Computed properties of In6S2OSe6 (Imm2)

This crystal was derived from Al2SSe2 (Imm2; itself a constructed crystal) by replacing 33.3% of the S by O in an ordered pattern, then replacing Al by In.

How was it computed?
We optimised the atoms and lattice with plane-wave HSE06 in VASP, keeping the symmetry. For comparison we relaxed it with r2SCAN (VASP).

Computing times, on virtual CPUs of a shared Intel Xeon server
Method | k-points | One run
HSE06 (VASP) | 2×2×2 | 8.4 min on 16 CPUs
r2SCAN (VASP) | 5×5×5 | 2.7 min on 16 CPUs
SCAN (VASP) | 5×5×5 | 14 min on 6 CPUs
G0W0@r2SCAN (VASP) | 2×2×2 | 17 min on 16 CPUs
evGW@r2SCAN (VASP) | 2×2×2 | 66 min on 16 CPUs
One run is the wall time to compute the 15-atom cell from scratch, at fixed geometry with those k-points, plus any analysis of its bands, orbitals and charges, which differs between methods. Semilocal runs correct the energies, forces and stresses of HSE06 (VASP) for a coarse k-mesh, and a single run's time leaves them out.

The formation energy's elemental references include the S8 molecule. The HSE06 k-mesh is coarse, which can put its gap about 0.1 eV off.

Where are the atoms?
The crystal is orthorhombic (Imm2). Its primitive cell in extended XYZ format, in Å:
15
Lattice="0 0 -5.8168 6.1746 -6.0457 -2.9084 -6.1746 -6.0457 2.9084" pbc="T T T"
In 0 -1.778 -0.036
In 2.058 -7.956 -2.956
In -2.058 -7.956 -2.956
In -2.058 -4.135 -2.956
In 0 -10.313 -0.036
In 2.058 -4.135 -2.956
O 0 0 -0.921
S 2.054 -6.046 -4.403
S -2.054 -6.046 -4.403
Se 0 -4.061 -1.307
Se -4.101 -4.202 -1.296
Se 4.101 -4.202 -7.113
Se 4.101 -7.889 -7.113
Se 0 -8.03 -1.307
Se -4.101 -7.889 -1.296

What does the calculation predict?
Band gap (eV): HSE06 gives 2.06, r2SCAN gives 1.44
Formation energy (eV/atom): HSE06 gives −0.696, r2SCAN gives −0.751
Volume per atom (Å³): HSE06 gives 28.95, r2SCAN gives 28.48

In HSE06 the gap is direct; the valence edge is mainly S p and Se p; the conduction edge is mainly In s and Se p. evGW@r2SCAN tends to overestimate gaps. The self-consistent evGW@r2SCAN in the program VASP gives a band gap of 2.56 eV. Local-orbital LDA in the program SIESTA disagrees on the band gap, giving 0.86 eV. PBEsol in the program VASP disagrees on the band gap, giving 0.88 eV. The hybrid M06-2X in the program VASP has no result, as it failed a test of convergence.

What is known of its stability?
At 0 K, the machine-learned potential SevenNet-0 finds no imaginary vibration in a supercell of 30 atoms.